Relaxed structures from a DFT study of Rh(EtCp) adsorbed on Rh(111)

They can include metastable forms and reference structures, such as a clean host or a free molecule. Learned potentials proposed many of the starting structures, and made any amorphous part.

A slab (C7H9Rh65), relaxed in rev-vdW-DF2 with the first 32 atoms held:
81
Lattice="10.7803 0 0 -5.3901 9.336 0 0 0 25" pbc="T T F"
Rh 0 1.556 6
Rh 2.695 1.556 6
Rh 5.39 1.556 6
Rh 8.085 1.556 6
Rh -1.347 3.89 6
Rh 1.347 3.89 6
Rh 4.043 3.89 6
Rh 6.738 3.89 6
Rh -2.695 6.224 6
Rh 0 6.224 6
Rh 2.695 6.224 6
Rh 5.39 6.224 6
Rh -4.043 8.558 6
Rh -1.348 8.558 6
Rh 1.348 8.558 6
Rh 4.043 8.558 6
Rh 1.347 0.778 8.2
Rh 4.043 0.778 8.2
Rh 6.738 0.778 8.2
Rh 9.433 0.778 8.2
Rh 0 3.112 8.2
Rh 2.695 3.112 8.2
Rh 5.39 3.112 8.2
Rh 8.085 3.112 8.2
Rh -1.347 5.446 8.2
Rh 1.347 5.446 8.2
Rh 4.043 5.446 8.2
Rh 6.738 5.446 8.2
Rh -2.695 7.78 8.2
Rh 0 7.78 8.2
Rh 2.695 7.78 8.2
Rh 5.39 7.78 8.2
Rh 2.69 0.002 10.366
Rh 5.383 0.003 10.368
Rh 8.081 0.007 10.37
Rh 10.775 0.003 10.37
Rh 1.342 2.336 10.366
Rh 4.038 2.336 10.366
Rh 6.742 2.341 10.377
Rh 9.421 2.341 10.37
Rh -0.011 4.676 10.367
Rh 2.689 4.671 10.369
Rh 5.392 4.676 10.365
Rh 8.08 4.671 10.371
Rh -1.353 6.994 10.377
Rh 1.34 7.003 10.367
Rh 4.041 7.004 10.368
Rh 6.733 6.996 10.369
Rh -0.005 1.55 12.539
Rh 2.69 1.557 12.536
Rh 5.379 1.554 12.54
Rh 8.08 1.552 12.547
Rh 1.35 3.895 12.537
Rh 4.029 3.893 12.536
Rh 6.661 3.859 12.55
Rh 0.004 6.23 12.545
Rh 2.688 6.228 12.535
Rh 5.368 6.236 12.539
Rh -4.05 8.564 12.537
Rh -1.353 8.564 12.539
Rh 1.344 8.562 12.533
Rh 4.034 8.564 12.538
Rh -1.278 3.851 12.555
Rh -2.706 6.291 12.559
Rh 8.082 4.628 14.486
H 0.401 6.276 15.078
H -1.648 7.662 15.702
C 0.265 6.719 16.084
H 0.799 7.679 16.089
H 5.861 3.895 16.239
H 6.643 6.49 16.232
H 8.091 2.352 16.33
C 8.064 3.438 16.342
C 6.886 4.255 16.294
C 7.299 5.624 16.288
C -2.041 5.671 16.334
H -0.539 3.992 16.366
C -1.579 4.31 16.359
C -1.214 6.919 16.395
H 0.753 6.051 16.81
H -1.325 7.349 17.409

A slab (C7H9Rh65), relaxed in rev-vdW-DF2 with the first 32 atoms held:
81
Lattice="10.7803 0 0 -5.3901 9.336 0 0 0 25" pbc="T T F"
Rh 0 1.556 6
Rh 2.695 1.556 6
Rh 5.39 1.556 6
Rh 8.085 1.556 6
Rh -1.347 3.89 6
Rh 1.347 3.89 6
Rh 4.043 3.89 6
Rh 6.738 3.89 6
Rh -2.695 6.224 6
Rh 0 6.224 6
Rh 2.695 6.224 6
Rh 5.39 6.224 6
Rh -4.043 8.558 6
Rh -1.348 8.558 6
Rh 1.348 8.558 6
Rh 4.043 8.558 6
Rh 1.347 0.778 8.2
Rh 4.043 0.778 8.2
Rh 6.738 0.778 8.2
Rh 9.433 0.778 8.2
Rh 0 3.112 8.2
Rh 2.695 3.112 8.2
Rh 5.39 3.112 8.2
Rh 8.085 3.112 8.2
Rh -1.347 5.446 8.2
Rh 1.347 5.446 8.2
Rh 4.043 5.446 8.2
Rh 6.738 5.446 8.2
Rh -2.695 7.78 8.2
Rh 0 7.78 8.2
Rh 2.695 7.78 8.2
Rh 5.39 7.78 8.2
Rh 2.7 0.007 10.376
Rh 5.378 0.006 10.367
Rh 8.08 0.003 10.367
Rh 10.776 0.003 10.367
Rh 1.351 2.342 10.368
Rh 4.037 2.338 10.37
Rh 6.727 2.342 10.366
Rh 9.428 2.337 10.369
Rh -0.001 4.669 10.369
Rh 2.691 4.662 10.37
Rh 5.386 4.66 10.376
Rh 8.077 4.669 10.369
Rh -1.352 7.009 10.369
Rh 1.343 7.004 10.369
Rh 4.038 7.004 10.367
Rh 6.731 7.005 10.369
Rh 5.455 1.517 12.543
Rh -0.011 1.559 12.536
Rh 8.087 1.564 12.539
Rh -1.357 3.897 12.537
Rh 1.326 3.903 12.541
Rh 6.739 3.899 12.543
Rh -2.699 6.227 12.537
Rh -0.009 6.231 12.538
Rh 2.687 6.232 12.538
Rh 5.385 6.232 12.54
Rh -4.053 8.558 12.54
Rh -1.352 8.553 12.545
Rh 1.341 8.552 12.538
Rh 4.038 8.56 12.536
Rh 2.624 1.529 12.554
Rh 4.034 3.962 12.563
Rh 4.049 2.309 14.487
H 7.612 2.066 15.098
H 0.895 9.297 15.635
H 8.523 0.92 16.105
C 7.647 1.583 16.093
H -1.864 9.331 16.211
C 3.773 1.053 16.277
C 5.106 1.597 16.31
H 1.752 2.045 16.273
C 2.835 2.135 16.312
C 6.37 0.792 16.357
C 4.974 3.029 16.366
C 3.578 3.359 16.362
H 5.793 3.743 16.374
H 3.159 4.362 16.369
H 7.805 2.373 16.844
H 6.427 0.32 17.356

A slab (C7H9Rh65), relaxed in rev-vdW-DF2 with the first 32 atoms held:
81
Lattice="10.7803 0 0 -5.3901 9.336 0 0 0 25" pbc="T T F"
Rh 0 1.556 6
Rh 2.695 1.556 6
Rh 5.39 1.556 6
Rh 8.085 1.556 6
Rh -1.347 3.89 6
Rh 1.347 3.89 6
Rh 4.043 3.89 6
Rh 6.738 3.89 6
Rh -2.695 6.224 6
Rh 0 6.224 6
Rh 2.695 6.224 6
Rh 5.39 6.224 6
Rh -4.043 8.558 6
Rh -1.348 8.558 6
Rh 1.348 8.558 6
Rh 4.043 8.558 6
Rh 1.347 0.778 8.2
Rh 4.043 0.778 8.2
Rh 6.738 0.778 8.2
Rh 9.433 0.778 8.2
Rh 0 3.112 8.2
Rh 2.695 3.112 8.2
Rh 5.39 3.112 8.2
Rh 8.085 3.112 8.2
Rh -1.347 5.446 8.2
Rh 1.347 5.446 8.2
Rh 4.043 5.446 8.2
Rh 6.738 5.446 8.2
Rh -2.695 7.78 8.2
Rh 0 7.78 8.2
Rh 2.695 7.78 8.2
Rh 5.39 7.78 8.2
Rh -0.001 0.001 10.37
Rh 8.077 0.001 10.367
Rh -1.352 2.341 10.369
Rh 1.342 2.337 10.37
Rh 4.038 2.336 10.367
Rh 6.732 2.337 10.368
Rh -2.69 4.675 10.375
Rh -0.012 4.674 10.368
Rh 2.69 4.67 10.366
Rh 5.386 4.671 10.367
Rh -4.04 7.009 10.369
Rh -1.354 7.005 10.371
Rh 1.336 7.008 10.367
Rh 4.038 7.005 10.37
Rh -2.701 9.33 10.367
Rh -0.005 9.328 10.375
Rh -0.01 1.562 12.538
Rh 2.686 1.563 12.536
Rh 5.385 1.563 12.541
Rh 8.082 1.558 12.535
Rh -1.353 3.884 12.545
Rh 1.341 3.885 12.538
Rh 4.037 3.893 12.536
Rh 6.728 3.89 12.539
Rh 2.696 6.231 12.538
Rh 5.378 6.227 12.537
Rh -4.064 8.57 12.541
Rh 1.353 8.563 12.539
Rh 4.032 8.563 12.539
Rh -2.768 6.196 12.555
Rh 0.066 6.187 12.553
Rh -1.359 8.63 12.554
Rh -1.342 7.005 14.488
H 5.184 1.043 15.13
H 1.498 8.542 15.614
C 5.687 0.943 16.11
H 6.557 1.614 16.101
H 0.731 5.879 16.214
H -1.719 4.722 16.284
C -1.514 5.789 16.319
C -0.221 6.403 16.277
C -0.383 7.833 16.317
H -3.571 6.704 16.355
C -2.492 6.836 16.355
C -1.798 8.09 16.355
C 0.731 8.837 16.353
H -2.264 9.072 16.355
H 4.99 1.298 16.885
H 1.222 8.759 17.341

A slab (C7H9Rh65), relaxed in rev-vdW-DF2 with the first 32 atoms held:
81
Lattice="10.7803 0 0 -5.3901 9.336 0 0 0 25" pbc="T T F"
Rh 0 1.556 6
Rh 2.695 1.556 6
Rh 5.39 1.556 6
Rh 8.085 1.556 6
Rh -1.347 3.89 6
Rh 1.347 3.89 6
Rh 4.043 3.89 6
Rh 6.738 3.89 6
Rh -2.695 6.224 6
Rh 0 6.224 6
Rh 2.695 6.224 6
Rh 5.39 6.224 6
Rh -4.043 8.558 6
Rh -1.348 8.558 6
Rh 1.348 8.558 6
Rh 4.043 8.558 6
Rh 1.347 0.778 8.2
Rh 4.043 0.778 8.2
Rh 6.738 0.778 8.2
Rh 9.433 0.778 8.2
Rh 0 3.112 8.2
Rh 2.695 3.112 8.2
Rh 5.39 3.112 8.2
Rh 8.085 3.112 8.2
Rh -1.347 5.446 8.2
Rh 1.347 5.446 8.2
Rh 4.043 5.446 8.2
Rh 6.738 5.446 8.2
Rh -2.695 7.78 8.2
Rh 0 7.78 8.2
Rh 2.695 7.78 8.2
Rh 5.39 7.78 8.2
Rh 2.699 0.007 10.37
Rh 5.384 0.004 10.37
Rh 8.074 0.008 10.367
Rh 10.777 0.003 10.369
Rh 1.347 2.334 10.37
Rh 4.038 2.328 10.369
Rh 6.734 2.327 10.375
Rh 9.425 2.335 10.369
Rh -0.005 4.675 10.369
Rh 2.69 4.67 10.37
Rh 5.386 4.67 10.367
Rh 8.079 4.672 10.369
Rh -1.343 7.009 10.375
Rh 1.335 7.008 10.366
Rh 4.038 7.005 10.366
Rh 6.734 7.005 10.367
Rh -0.01 1.561 12.538
Rh 2.674 1.569 12.542
Rh 8.087 1.563 12.545
Rh -1.352 3.893 12.537
Rh 1.338 3.897 12.539
Rh 4.034 3.899 12.538
Rh 6.733 3.899 12.539
Rh -2.704 6.225 12.539
Rh -0.005 6.218 12.543
Rh 2.689 6.219 12.537
Rh 5.386 6.227 12.536
Rh 1.414 8.519 12.541
Rh -4.054 8.561 12.538
Rh 4.044 8.566 12.537
Rh 5.379 1.634 12.557
Rh -1.418 8.53 12.559
Rh 0.015 9.331 14.483
H 2.974 7.862 15.624
H 1.798 6.548 15.678
H 7.506 1.087 16.218
C 2.135 7.453 16.211
C 1.023 8.454 16.241
C 6.561 0.55 16.28
H -0.835 7.182 16.29
C -0.387 8.174 16.317
C 4.293 0.081 16.386
H 3.213 0.201 16.419
C 5.258 1.141 16.357
H 5.038 2.205 16.364
H 3.433 6.362 17.573
C 2.611 7.089 17.624
H 1.796 6.647 18.217
H 2.975 7.978 18.16

A slab (C7H9Rh65), relaxed in rev-vdW-DF2 with the first 32 atoms held:
81
Lattice="10.7803 0 0 -5.3901 9.336 0 0 0 25" pbc="T T F"
Rh 0 1.556 6
Rh 2.695 1.556 6
Rh 5.39 1.556 6
Rh 8.085 1.556 6
Rh -1.347 3.89 6
Rh 1.347 3.89 6
Rh 4.043 3.89 6
Rh 6.738 3.89 6
Rh -2.695 6.224 6
Rh 0 6.224 6
Rh 2.695 6.224 6
Rh 5.39 6.224 6
Rh -4.043 8.558 6
Rh -1.348 8.558 6
Rh 1.348 8.558 6
Rh 4.043 8.558 6
Rh 1.347 0.778 8.2
Rh 4.043 0.778 8.2
Rh 6.738 0.778 8.2
Rh 9.433 0.778 8.2
Rh 0 3.112 8.2
Rh 2.695 3.112 8.2
Rh 5.39 3.112 8.2
Rh 8.085 3.112 8.2
Rh -1.347 5.446 8.2
Rh 1.347 5.446 8.2
Rh 4.043 5.446 8.2
Rh 6.738 5.446 8.2
Rh -2.695 7.78 8.2
Rh 0 7.78 8.2
Rh 2.695 7.78 8.2
Rh 5.39 7.78 8.2
Rh 2.698 0.008 10.37
Rh 5.384 0.004 10.37
Rh 8.074 0.008 10.366
Rh 10.776 0.003 10.369
Rh 1.347 2.334 10.37
Rh 4.038 2.328 10.369
Rh 6.734 2.327 10.375
Rh 9.425 2.335 10.369
Rh -0.005 4.675 10.369
Rh 2.69 4.67 10.37
Rh 5.386 4.67 10.367
Rh 8.079 4.671 10.369
Rh -1.343 7.009 10.375
Rh 1.336 7.008 10.366
Rh 4.038 7.005 10.366
Rh 6.734 7.005 10.367
Rh -0.01 1.561 12.538
Rh 2.674 1.569 12.542
Rh 8.088 1.563 12.545
Rh -1.352 3.893 12.537
Rh 1.338 3.897 12.539
Rh 4.035 3.898 12.538
Rh 6.733 3.898 12.54
Rh -2.705 6.224 12.539
Rh -0.005 6.218 12.543
Rh 2.689 6.218 12.537
Rh 5.385 6.227 12.536
Rh 1.415 8.52 12.542
Rh -4.054 8.561 12.538
Rh 4.044 8.566 12.537
Rh 5.379 1.632 12.558
Rh -1.419 8.53 12.558
Rh 0.013 9.322 14.483
H 2.86 7.643 15.626
H 1.592 6.417 15.681
H 7.567 0.929 16.227
C 1.993 7.296 16.212
C 0.956 8.373 16.241
C 6.589 0.456 16.285
H -0.982 7.228 16.279
C -0.469 8.188 16.311
C 4.295 0.138 16.385
H 3.225 0.329 16.417
C 5.328 1.131 16.361
H 5.18 2.208 16.373
H 3.204 6.107 17.576
C 2.441 6.897 17.627
H 1.595 6.519 18.219
H 2.872 7.756 18.162
